Relaxed surfaces of MoSn2Sr4O10 (P21/c)

Miller indices refer to the conventional cell with roughly a = 14.8 Å, b = 5.7 Å, c = 5.7 Å, beta = 101.3°. A slab's termination, or an adsorbate's site, needn't be the most stable one. Unless it was free, the lattice is the bulk crystal's, which may come from another functional.

A (100) slab (4 Mo, 40 O, 8 Sn and 16 Sr atoms), relaxed in r2SCAN:
68
Lattice="7.9788 0 0 0.0397 8.0597 0 0 0 27.6634" pbc="T T F"
O 0.124 0.216 7.721
O 7.797 3.88 7.719
O 4.133 4.246 7.721
O 3.828 7.91 7.719
Sr 2.073 1.832 7.891
Sr 6.184 1.948 7.873
Sr 6.082 5.862 7.891
Sr 2.214 5.978 7.873
O 4.428 1.988 9.58
O 2.032 3.572 9.631
O 0.458 6.018 9.58
O 6.041 7.602 9.631
Sn 0.045 4.002 9.75
Sn 4.055 8.032 9.75
Sn 4.031 3.997 9.75
Sn 0.062 8.027 9.75
O 2.014 0.389 9.981
O 7.603 1.989 9.988
O 6.024 4.419 9.981
O 3.633 6.019 9.988
O 4.192 0.175 11.797
O 3.887 3.761 11.799
O 0.223 4.204 11.797
O 7.897 7.791 11.799
Sr 5.936 2.041 11.866
Sr 1.975 2.059 11.861
Sr 1.967 6.071 11.866
Sr 5.984 6.089 11.861
O 7.984 2.014 13.649
O 4.014 6.043 13.649
O 1.994 0.003 13.709
O 6.003 4.033 13.709
Mo 0 0 13.832
Mo 3.989 0 13.832
Mo 0.02 4.03 13.832
Mo 4.009 4.03 13.832
O 4.004 2.016 14.014
O 2.015 4.027 13.954
O 0.035 6.046 14.014
O 6.025 8.056 13.954
Sr 2.034 1.97 15.802
Sr 6.052 1.989 15.797
Sr 2.082 6.019 15.797
Sr 6.044 6 15.802
O 0.122 0.268 15.864
O 7.796 3.855 15.866
O 4.131 4.298 15.864
O 3.826 7.885 15.866
O 4.385 2.04 17.675
O 1.995 3.64 17.683
O 0.416 6.07 17.675
O 6.004 7.67 17.683
Sn 3.964 0.028 17.914
Sn 7.957 0.033 17.913
Sn 3.987 4.063 17.913
Sn 7.973 4.057 17.914
O 1.977 0.458 18.032
O 5.986 4.487 18.032
O 7.56 2.042 18.084
O 3.591 6.071 18.084
Sr 5.805 2.082 19.79
Sr 1.936 2.198 19.772
Sr 1.835 6.112 19.79
Sr 5.945 6.228 19.772
O 4.191 0.15 19.944
O 3.885 3.814 19.943
O 0.221 4.18 19.944
O 7.894 7.844 19.943
